Relaxed structures from a DFT study of the asymmetric 27.8° grain boundary (2 -8 7)/(-10 4 1) (Σ13) in L12 Al3Lu

They can include metastable forms and reference structures, such as a clean host or a free molecule. Learned potentials proposed many of the starting structures, and made any amorphous part.

A form of the boundary (261 Al and 87 Lu atoms), relaxed in r2SCAN:
348
Lattice="12.4798 0 -0.0053 4.1599 14.9988 -0.0012 -2.125 1.8608 34.0772" pbc="T T T"
Al 6.24 0 0
Al 8.32 7.499 0
Al 9.014 0.961 0.191
Lu 11.087 8.469 0.202
Al 11.785 1.917 0.377
Al 13.859 9.447 0.416
Al 2.082 2.863 0.552
Lu 4.157 10.405 0.6
Al 4.859 3.83 0.748
Al 6.936 11.348 0.792
Al 7.629 4.8 0.941
Lu 9.704 12.316 0.987
Al 10.407 5.759 1.139
Al 12.48 13.284 1.181
Al 13.184 6.739 1.301
Lu 15.255 14.238 1.372
Al 3.474 7.698 1.526
Al 1.386 0.177 1.552
Lu 4.158 1.141 1.723
Al 6.241 8.661 1.74
Al 6.935 2.099 1.914
Al 9.012 9.622 1.932
Lu 9.697 3.074 2.107
Al 11.791 10.589 2.145
Al 12.469 4.008 2.297
Lu 2.783 4.964 2.439
Al 14.558 11.554 2.354
Al 4.854 12.498 2.542
Al 5.553 5.955 2.692
Al 7.633 13.469 2.747
Lu 8.32 6.924 2.84
Al 10.379 14.42 2.921
Al 9.015 0.388 3.108
Al 11.094 7.881 3.087
Al 11.765 1.361 3.331
Lu 13.871 8.874 3.295
Al 2.039 2.255 3.437
Al 4.18 9.822 3.468
Al 4.901 3.255 3.619
Lu 6.959 10.767 3.702
Al 7.6 4.241 3.841
Al 9.703 11.754 3.894
Al 10.391 5.192 4.027
Al 13.099 6.14 4.01
Lu 12.468 12.706 4.106
Al 3.526 7.118 4.291
Al 15.228 13.671 4.329
Lu 5.516 14.584 4.473
Al 6.275 8.066 4.608
Al 4.133 0.58 4.68
Lu 6.93 1.515 4.819
Al 9.061 8.996 4.815
Al 9.695 2.509 5.002
Al 11.749 10.006 5.028
Al 2.909 4.107 5.232
Lu 12.512 3.554 5.296
Al 14.618 11.052 5.26
Al 4.818 11.911 5.435
Lu 5.478 5.441 5.701
Al 8.335 6.354 5.683
Al 7.638 12.915 5.697
Al 10.311 13.858 5.829
Lu 11.257 7.229 6.008
Al 13.145 14.8 6.063
Al 11.679 0.797 6.187
Al 13.789 8.685 6.266
Lu 4.171 9.133 6.301
Al 2.015 1.64 6.36
Al 1.834 6.154 6.419
Al 4.883 2.665 6.577
Al 7.529 3.64 6.635
Al 6.979 10.111 6.581
Al 10.262 4.622 6.843
Lu 9.678 11.116 6.799
Al 12.5 12.058 6.966
Al 5.557 14.006 7.382
Al 8.957 8.327 7.523
Lu 15.238 13.178 7.454
Al 6.864 0.841 7.72
Al 6.347 7.582 7.807
Lu 8.241 15.126 7.798
Lu 9.457 2.037 7.919
Al 11.846 9.431 7.95
Al 3.949 6.568 8.017
Lu 2.668 3.771 8.091
Al 12.518 5.195 8.129
Al 5.039 11.256 8.124
Al 12.32 2.576 8.161
Al 8.254 5.556 8.24
Al 14.624 10.394 8.216
Al 10.553 13.177 8.561
Al 7.777 12.466 8.741
Al 5.697 4.92 8.937
Lu 1.55 7.592 9.112
Al 12.923 14.448 9.124
Al 4.186 8.971 9.179
Al 1.487 1.036 9.441
Lu 10.664 6.962 9.433
Al 5.619 2.388 9.604
Lu 7.479 9.771 9.563
Al 12.786 11.728 9.618
Al 10.778 3.951 9.947
Lu 5.229 13.177 10.168
Al 3.22 5.418 10.304
Lu 10.94 1.017 10.419
Al 7.934 7.055 10.41
Al 9.915 14.765 10.369
Al 12.175 9.249 10.549
Al 9.97 11.473 10.624
Al 3.177 2.662 10.775
Lu 7.919 4.155 10.803
Al 12.789 5.552 10.956
Al 14.861 13.197 10.952
Al 5.198 10.353 11.086
Al 8.011 1.273 11.208
Al 7.338 14.848 11.236
Lu 5.188 7.293 11.254
Al 9.769 8.772 11.508
Lu 2.316 10.303 11.5
Al 0.411 2.881 11.552
Al 7.342 11.944 11.737
Al 5.201 4.385 11.899
Lu 12.033 13.396 11.913
Al 10.019 5.857 12.024
Al 2.425 7.464 12.234
Al 4.546 15.014 12.249
Lu 5.253 1.527 12.491
Al 10.053 2.988 12.548
Al 7.192 9.038 12.462
Al 12.119 10.601 12.797
Al 4.369 12.156 12.822
Lu 2.402 4.593 12.891
Al 7.241 6.093 12.995
Al 9.322 13.644 12.989
Lu 12.098 7.669 13.061
Al 14.194 15.128 13.099
Al 2.429 1.705 13.375
Al 4.405 9.185 13.42
Al 7.303 3.233 13.549
Lu 9.304 10.77 13.565
Al 12.101 4.762 13.748
Al 14.164 12.269 13.705
Lu 6.557 13.812 13.945
Al 4.488 6.326 13.973
Al 9.323 7.849 14.145
Al 11.462 15.342 14.114
Lu -0.361 1.886 14.338
Al 1.697 9.39 14.32
Al 6.529 10.933 14.517
Al 4.492 3.444 14.565
Lu 9.341 4.951 14.712
Al 11.384 12.505 14.711
Al 1.69 6.534 14.91
Al 3.792 14.022 14.933
Lu 6.547 8.048 15.134
Al 8.641 15.536 15.128
Al 9.341 2.075 15.29
Al 11.398 9.569 15.293
Al 1.7 3.622 15.524
Lu 3.768 11.135 15.519
Al 6.562 5.159 15.689
Al 8.619 12.655 15.696
Al 11.421 6.698 15.847
Lu 13.496 14.193 15.858
Al 3.778 8.247 16.092
Al 5.868 15.744 16.086
Lu 6.567 2.273 16.254
Al 8.635 9.778 16.255
Al 13.475 11.306 16.419
Al 11.418 3.808 16.453
Lu 3.779 5.363 16.662
Al 5.855 12.862 16.662
Al 8.638 6.878 16.842
Al 10.714 14.39 16.83
Al 11.41 0.931 17.033
Lu 13.49 8.43 17.033
Al 3.786 2.471 17.246
Al 5.862 9.983 17.234
Al 8.645 3.999 17.414
Lu 10.721 11.498 17.414
Al 3.082 13.053 17.623
Al 1.025 5.555 17.657
Al 5.865 7.082 17.821
Lu 7.934 14.588 17.822
Al 8.632 1.117 17.99
Al 10.722 8.614 17.984
Lu 1.004 2.668 18.218
Al 3.08 10.163 18.229
Al 5.881 4.205 18.38
Al 7.938 11.702 18.387
Lu 10.733 5.725 18.557
Al 12.801 13.238 18.552
Al 3.102 7.292 18.783
Al 5.16 14.786 18.786
Al 5.859 1.325 18.949
Lu 7.954 8.812 18.942
Al 10.708 2.839 19.143
Al 12.811 10.327 19.167
Al 3.116 4.356 19.365
Lu 5.16 11.91 19.364
Al 10.008 13.417 19.511
Al 7.971 5.928 19.56
Lu 14.861 14.975 19.739
Al 12.804 7.471 19.757
Al 5.177 9.012 19.932
Al 3.038 1.519 19.962
Lu 7.943 3.049 20.131
Al 10.012 10.535 20.103
Al 2.399 12.099 20.328
Al 0.336 4.592 20.371
Lu 5.196 6.091 20.511
Al 7.198 13.628 20.527
Al 10.095 7.676 20.657
Al 12.072 15.156 20.701
Al 0.306 1.733 20.977
Lu 2.402 9.192 21.015
Al 5.178 3.217 21.087
Al 7.259 10.768 21.081
Lu 12.098 12.267 21.185
Al 10.131 4.705 21.255
Al 2.381 6.26 21.279
Al 4.447 13.873 21.528
Al 7.308 7.823 21.614
Lu 9.247 15.334 21.586
Al 9.954 1.847 21.828
Al 12.075 9.397 21.842
Al 4.481 11.003 22.053
Lu 2.467 3.465 22.163
Al 9.299 12.475 22.177
Al 7.158 4.917 22.34
Al 14.089 13.98 22.524
Lu 12.184 6.558 22.576
Al 4.732 8.089 22.568
Al 7.162 2.013 22.84
Lu 9.313 9.568 22.822
Al 6.49 15.587 22.868
Al 9.302 6.508 22.99
Al -0.36 3.664 23.125
Al 1.711 11.309 23.12
Lu 6.581 12.706 23.274
Al 11.323 14.198 23.301
Al 4.53 5.388 23.452
Al 2.326 7.612 23.527
Al 4.585 2.096 23.707
Al 6.566 9.806 23.667
Lu 3.56 15.844 23.657
Al 11.28 11.443 23.772
Lu 9.271 3.684 23.908
Al 3.722 12.909 24.13
Al 1.715 5.133 24.458
Lu 7.022 7.09 24.513
Al 8.881 14.473 24.472
Lu 3.837 9.898 24.643
Al 13.013 15.825 24.636
Al 10.315 7.89 24.897
Al 1.577 2.412 24.952
Lu 12.951 9.269 24.964
Al 8.803 11.94 25.139
Al 6.723 4.394 25.335
Al 3.948 3.684 25.515
Al 6.246 11.305 25.837
Al -0.124 6.467 25.86
Al 1.982 11.666 25.947
Al 2.181 14.285 25.915
Al 9.462 5.605 25.952
Lu 11.832 13.09 25.985
Al 2.654 7.43 26.126
Al 10.551 10.293 26.059
Lu 5.043 14.823 26.157
Lu 6.26 1.734 26.279
Al 8.154 9.278 26.269
Al 7.636 16.02 26.356
Lu -0.737 3.683 26.623
Al 5.543 8.534 26.554
Al 8.944 2.855 26.694
Al 2 4.803 27.11
Al 4.238 12.239 27.233
Lu 4.822 5.745 27.277
Al 6.971 13.221 27.441
Al 7.521 6.75 27.496
Al 9.618 14.196 27.5
Al 12.667 10.707 27.657
Al 12.485 15.221 27.716
Lu 10.329 7.728 27.775
Al 0.712 8.176 27.811
Al 2.821 16.063 27.889
Al 1.356 2.061 28.013
Lu 3.244 9.632 28.068
Al 4.189 3.003 28.248
Al 6.862 3.946 28.379
Al 6.165 10.507 28.394
Lu 9.022 11.42 28.375
Al 9.682 4.95 28.641
Al -0.118 5.809 28.816
Al 11.592 12.754 28.844
Lu 1.988 13.307 28.78
Al 2.752 6.855 29.048
Al 4.806 14.352 29.074
Al 5.439 7.865 29.262
Lu 7.57 15.346 29.258
Al 10.368 16.281 29.396
Al 8.225 8.795 29.469
Lu 8.984 2.277 29.604
Al -0.728 3.19 29.747
Al 10.975 9.743 29.785
Lu 2.032 4.155 29.97
Al 4.109 11.669 30.05
Al 1.401 10.721 30.066
Al 4.797 5.107 30.183
Al 6.9 12.619 30.235
Lu 7.541 6.094 30.374
Al 9.599 13.606 30.457
Al 10.32 7.039 30.608
Al 12.461 14.606 30.639
Al 2.735 15.5 30.745
Lu 0.629 7.987 30.781
Al 3.407 8.98 30.989
Al 5.485 16.473 30.968
Al 4.121 2.441 31.156
Lu 6.18 9.937 31.236
Al 6.868 3.391 31.329
Al 8.947 10.906 31.385
Al 9.646 4.363 31.535
Lu 11.717 11.896 31.637
Al -0.057 5.307 31.723
Al 2.031 12.853 31.779
Al 2.71 6.272 31.931
Lu 4.803 13.787 31.969
Al 5.489 7.239 32.145
Al 7.566 14.762 32.162
Al 8.26 8.2 32.337
Lu 10.342 15.72 32.354
Al 13.114 16.684 32.524
Al 11.026 9.163 32.55
Lu -0.755 2.623 32.705
Al 1.316 10.122 32.775
Al 2.02 3.577 32.895
Al 4.094 11.102 32.938
Lu 4.796 4.545 33.09
Al 6.871 12.061 33.135
Al 7.565 5.513 33.284
Al 9.641 13.031 33.328
Lu 10.343 6.456 33.477
Al 12.418 13.998 33.524
Al 0.642 7.414 33.661
Al 2.715 14.944 33.7
Lu 3.413 8.392 33.874
Al 5.487 15.9 33.885

A form of the boundary (246 Al and 82 Lu atoms), relaxed in r2SCAN:
328
Lattice="12.4798 0 -0.0103 4.1599 14.9988 0.003 3.5576 1.3668 32.1922" pbc="T T T"
Al 6.24 0 0
Al 8.32 7.499 0
Lu 9.007 0.959 0.199
Al 11.087 8.456 0.184
Al 13.854 9.408 0.359
Al 11.781 1.927 0.456
Al 4.163 10.376 0.548
Lu 2.084 2.904 0.598
Al 6.932 11.342 0.742
Al 4.865 3.85 0.795
Al 9.704 12.3 0.936
Lu 7.634 4.811 0.985
Al 12.486 13.256 1.141
Al 10.401 5.769 1.192
Al 15.261 14.244 1.318
Lu 13.17 6.726 1.364
Al 1.387 0.214 1.53
Al 3.465 7.695 1.549
Lu 6.239 8.656 1.715
Al 4.147 1.166 1.756
Al 6.941 2.125 1.929
Al 9 9.613 1.917
Lu 11.766 10.566 2.092
Al 9.722 3.057 2.171
Al 14.549 11.466 2.27
Al 12.479 4.017 2.372
Lu 4.862 12.492 2.432
Al 2.786 5.006 2.531
Al 5.56 5.98 2.735
Al 7.653 13.428 2.685
Lu 10.391 14.434 2.822
Al 8.307 6.923 2.916
Al 9.007 0.393 3.101
Al 11.088 7.881 3.103
Al 13.843 8.848 3.289
Lu 11.808 1.288 3.442
Al 2.099 2.351 3.498
Al 4.149 9.789 3.451
Lu 4.898 3.279 3.698
Al 6.928 10.779 3.662
Al 9.668 11.746 3.848
Al 7.651 4.228 3.881
Al 12.445 12.696 4.002
Al 15.087 13.547 3.978
Lu 10.393 5.212 4.112
Al 5.773 14.677 4.236
Al 13.169 6.134 4.28
Lu 3.452 7.103 4.455
Al 4.188 0.603 4.615
Al 6.221 8.085 4.664
Al 7.011 1.497 4.798
Lu 8.987 9.029 4.811
Al 9.672 2.497 5.02
Al 11.738 9.997 4.98
Al 12.567 3.53 5.215
Lu 14.528 10.973 5.252
Al 4.892 11.816 5.261
Al 2.776 4.413 5.405
Al 10.419 13.872 5.618
Al 5.553 5.428 5.707
Al 8.232 6.38 5.824
Lu 7.583 12.992 5.763
Lu 13.368 14.751 6.047
Al 11.071 7.324 6.058
Al 13.731 8.266 6.104
Al 16.398 14.333 6.097
Al 4.145 9.19 6.311
Lu 2.036 1.681 6.41
Al 6.9 10.217 6.535
Al 4.939 2.476 6.56
Lu 7.616 3.618 6.743
Al 9.567 11.107 6.679
Al 12.161 12.143 6.694
Al 10.379 4.767 7.05
Lu 13.222 5.618 7.269
Al 3.526 6.546 7.381
Al 6.851 0.754 7.532
Lu 11.397 2.021 7.586
Al 8.989 8.342 7.721
Lu 6.204 7.689 7.778
Al 14.393 12.387 7.845
Lu 11.594 9.565 7.932
Al 5.887 14.1 7.927
Al 3.32 3.811 8.052
Al 14.462 9.855 8.124
Lu 4.691 11.317 8.097
Al 10.144 13.163 8.164
Al 8.275 15.256 8.169
Al 8.451 5.677 8.556
Al 15.764 14.281 8.7
Al 5.735 5.063 8.777
Al 8.758 2.138 8.95
Al 7.659 12.456 8.977
Al 10.918 6.835 9.072
Al 13.486 3.538 9.165
Lu 12.783 14.235 9.395
Al 3.619 8.481 9.505
Al 13.532 0.978 9.615
Lu 5.739 2.35 9.646
Al 7.785 9.889 9.604
Al 10.742 4.004 9.768
Al 13.015 11.36 10.02
Lu 3.13 5.59 10.16
Al 5.238 13.067 10.302
Al 7.898 7.247 10.382
Lu 13.066 8.452 10.444
Al 10.106 14.57 10.449
Al 10.752 1.084 10.505
Al 3.075 2.682 10.808
Al 7.934 4.107 10.774
Al 5.318 10.141 10.751
Lu 10.069 11.649 10.751
Al 12.798 5.606 10.975
Al 14.944 13.099 11.075
Al 5.312 7.277 11.245
Al 10.141 8.748 11.197
Lu 7.351 14.753 11.264
Al 7.967 1.253 11.464
Al 15.054 10.332 11.574
Lu 12.786 2.779 11.791
Al 5.247 4.379 11.787
Lu 10.033 5.876 11.945
Al 7.344 11.86 11.877
Al 12.171 13.327 12.056
Al 15.006 7.448 12.257
Al 17.023 14.928 12.289
Al 5.208 1.5 12.433
Lu 7.383 8.995 12.493
Al 10.029 3.005 12.618
Al 12.177 10.446 12.572
Al 14.911 4.547 12.837
Lu 17.039 12.061 12.89
Al 7.303 6.095 12.999
Al 9.396 13.543 12.994
Al 12.154 7.607 13.133
Lu 14.237 15.112 13.208
Al 2.447 1.652 13.424
Al 4.573 9.16 13.379
Al 9.447 10.694 13.545
Lu 7.289 3.205 13.572
Al 12.118 4.75 13.78
Al 14.255 12.21 13.786
Lu 4.545 6.271 13.963
Al 6.65 13.774 13.983
Al 9.426 7.805 14.142
Al 11.466 15.298 14.159
Lu 14.261 9.334 14.345
Al 12.13 1.841 14.41
Al 4.527 3.394 14.542
Al 6.645 10.889 14.578
Al 9.37 4.934 14.732
Lu 11.49 12.405 14.738
Al 14.238 6.463 14.936
Al 16.317 13.96 14.962
Al 6.623 7.993 15.147
Lu 8.71 15.506 15.118
Al 9.372 2.043 15.328
Al 11.481 9.531 15.308
Lu 14.224 3.58 15.525
Al 16.331 11.066 15.534
Al 6.607 5.119 15.717
Al 8.724 12.607 15.705
Lu 11.455 6.661 15.899
Al 13.55 14.143 15.909
Al 14.245 0.69 16.087
Al 16.325 8.19 16.087
Al 6.621 2.237 16.285
Lu 8.715 9.718 16.295
Al 11.446 3.772 16.49
Al 13.564 11.26 16.477
Al 3.84 5.314 16.66
Lu 5.947 12.799 16.67
Al 8.69 6.848 16.887
Al 10.799 14.336 16.866
Al 13.548 8.386 17.047
Lu 11.461 0.874 17.077
Al 3.854 2.419 17.232
Al 5.933 9.917 17.259
Lu 8.681 3.975 17.457
Al 10.8 11.445 17.463
Al 13.525 5.491 17.616
Al 15.644 12.985 17.653
Lu 5.91 7.046 17.85
Al 8.041 14.539 17.784
Al 8.704 1.082 18.035
Al 10.745 8.575 18.052
Al 13.521 2.605 18.211
Lu 15.626 10.108 18.231
Al 5.916 4.17 18.408
Al 8.053 11.629 18.415
Al 10.724 5.685 18.65
Lu 12.882 13.175 18.622
Al 15.598 7.219 18.816
Al 17.723 14.727 18.771
Lu 5.934 1.268 18.986
Al 8.017 8.772 19.062
Al 10.775 2.836 19.2
Al 12.868 10.284 19.195
Lu 3.132 4.319 19.305
Al 5.259 11.833 19.357
Al 7.993 5.933 19.623
Al 10.142 13.375 19.577
Lu 12.788 7.385 19.701
Al 14.963 14.88 19.761
Al 3.148 1.452 19.905
Al 5.165 8.932 19.938
Al 8 3.052 20.138
Lu 10.138 10.503 20.249
Al 12.827 4.52 20.318
Al 14.924 12 20.407
Lu 7.385 13.6 20.404
Al 5.117 6.048 20.62
Al 12.204 15.126 20.73
Lu 12.82 1.626 20.931
Al 14.859 9.103 20.949
Al 10.029 7.632 20.997
Al 5.226 3.28 21.119
Al 7.373 10.773 21.22
Lu 10.102 4.731 21.444
Al 14.853 6.238 21.444
Al 12.237 12.273 21.42
Al 17.096 13.697 21.387
Al 10.064 1.809 21.746
Al 9.419 15.296 21.689
Lu 7.105 7.927 21.751
Al 12.272 9.132 21.813
Al 14.933 3.312 21.893
Lu 17.041 10.789 22.034
Al 7.156 5.02 22.175
Al 9.429 12.375 22.427
Lu 14.432 14.029 22.548
Al 12.386 6.49 22.591
Al 6.639 15.401 22.579
Al 16.552 7.899 22.689
Lu 7.388 2.144 22.8
Al 6.684 12.841 23.03
Al 9.253 9.544 23.123
Al 12.512 3.923 23.218
Al 11.413 14.241 23.245
Al 14.436 11.317 23.418
Al 4.407 2.099 23.495
Al 11.72 10.702 23.638
Al 11.896 1.124 24.026
Al 10.027 3.216 24.031
Lu 15.48 5.062 24.097
Al 5.709 6.525 24.071
Al 16.851 12.568 24.143
Al 14.284 2.279 24.268
Al 5.778 3.993 24.349
Lu 8.577 6.814 24.262
Lu 13.967 8.691 24.416
Al 11.182 8.038 24.474
Lu 8.774 14.358 24.608
Al 13.32 15.625 24.663
Al 16.645 9.833 24.814
Lu 6.949 10.761 24.926
Al 9.792 11.612 25.144
Al 8.01 4.236 25.501
Al 10.603 5.272 25.515
Lu 12.554 12.761 25.451
Al 15.232 13.903 25.635
Al 13.271 6.162 25.659
Lu 18.135 14.698 25.785
Al 16.026 7.189 25.883
Lu 6.803 1.629 26.147
Al 3.773 2.047 26.098
Al 6.44 8.113 26.09
Al 9.099 9.055 26.136
Lu 12.587 3.388 26.431
Al 11.938 9.999 26.37
Al 14.617 10.951 26.487
Al 9.752 2.507 26.576
Al 17.395 11.966 26.79
Al 15.278 4.564 26.933
Lu 5.643 5.406 26.943
Al 7.604 12.849 26.98
Al 8.433 6.382 27.215
Al 10.499 13.883 27.175
Lu 11.184 7.35 27.384
Al 13.16 14.883 27.397
Al 13.95 8.295 27.531
Al 15.983 15.776 27.58
Lu 16.719 9.276 27.74
Al 7.002 10.245 27.914
Al 14.397 1.702 27.958
Lu 9.777 11.168 28.083
Al 5.083 2.833 28.217
Al 7.726 3.684 28.193
Al 10.503 4.633 28.347
Al 12.52 12.151 28.314
Al 13.243 5.601 28.533
Lu 15.272 13.1 28.496
Al 16.021 6.59 28.744
Al 18.072 14.029 28.697
Lu 8.363 15.091 28.753
Al 6.328 7.531 28.906
Al 9.083 8.498 29.091
Al 11.164 15.986 29.094
Al 11.864 9.456 29.278
Lu 9.779 1.946 29.373
Al 12.517 2.952 29.509
Al 14.611 10.399 29.459
Al 17.385 11.374 29.664
Lu 15.309 3.887 29.763
Al 7.692 12.363 29.822
Al 5.622 4.913 29.925
Al 10.448 13.323 30.023
Lu 8.405 5.813 30.102
Al 11.171 6.766 30.278
Al 13.23 14.255 30.265
Al 16.024 15.213 30.438
Lu 13.931 7.723 30.479
Al 16.706 8.684 30.645
Al 18.784 16.165 30.665
Lu 7.001 9.653 30.831
Al 4.91 2.136 30.877
Al 9.77 10.611 31.003
Al 7.684 3.124 31.054
Lu 12.537 11.568 31.209
Al 10.467 4.079 31.259
Al 15.306 12.53 31.4
Al 13.238 5.037 31.452
Al 16.008 6.004 31.647
Lu 18.087 13.476 31.596
Al 8.389 14.453 31.738
Al 6.317 6.972 31.835
Al 9.084 7.923 32.011
Lu 11.164 15.421 31.995
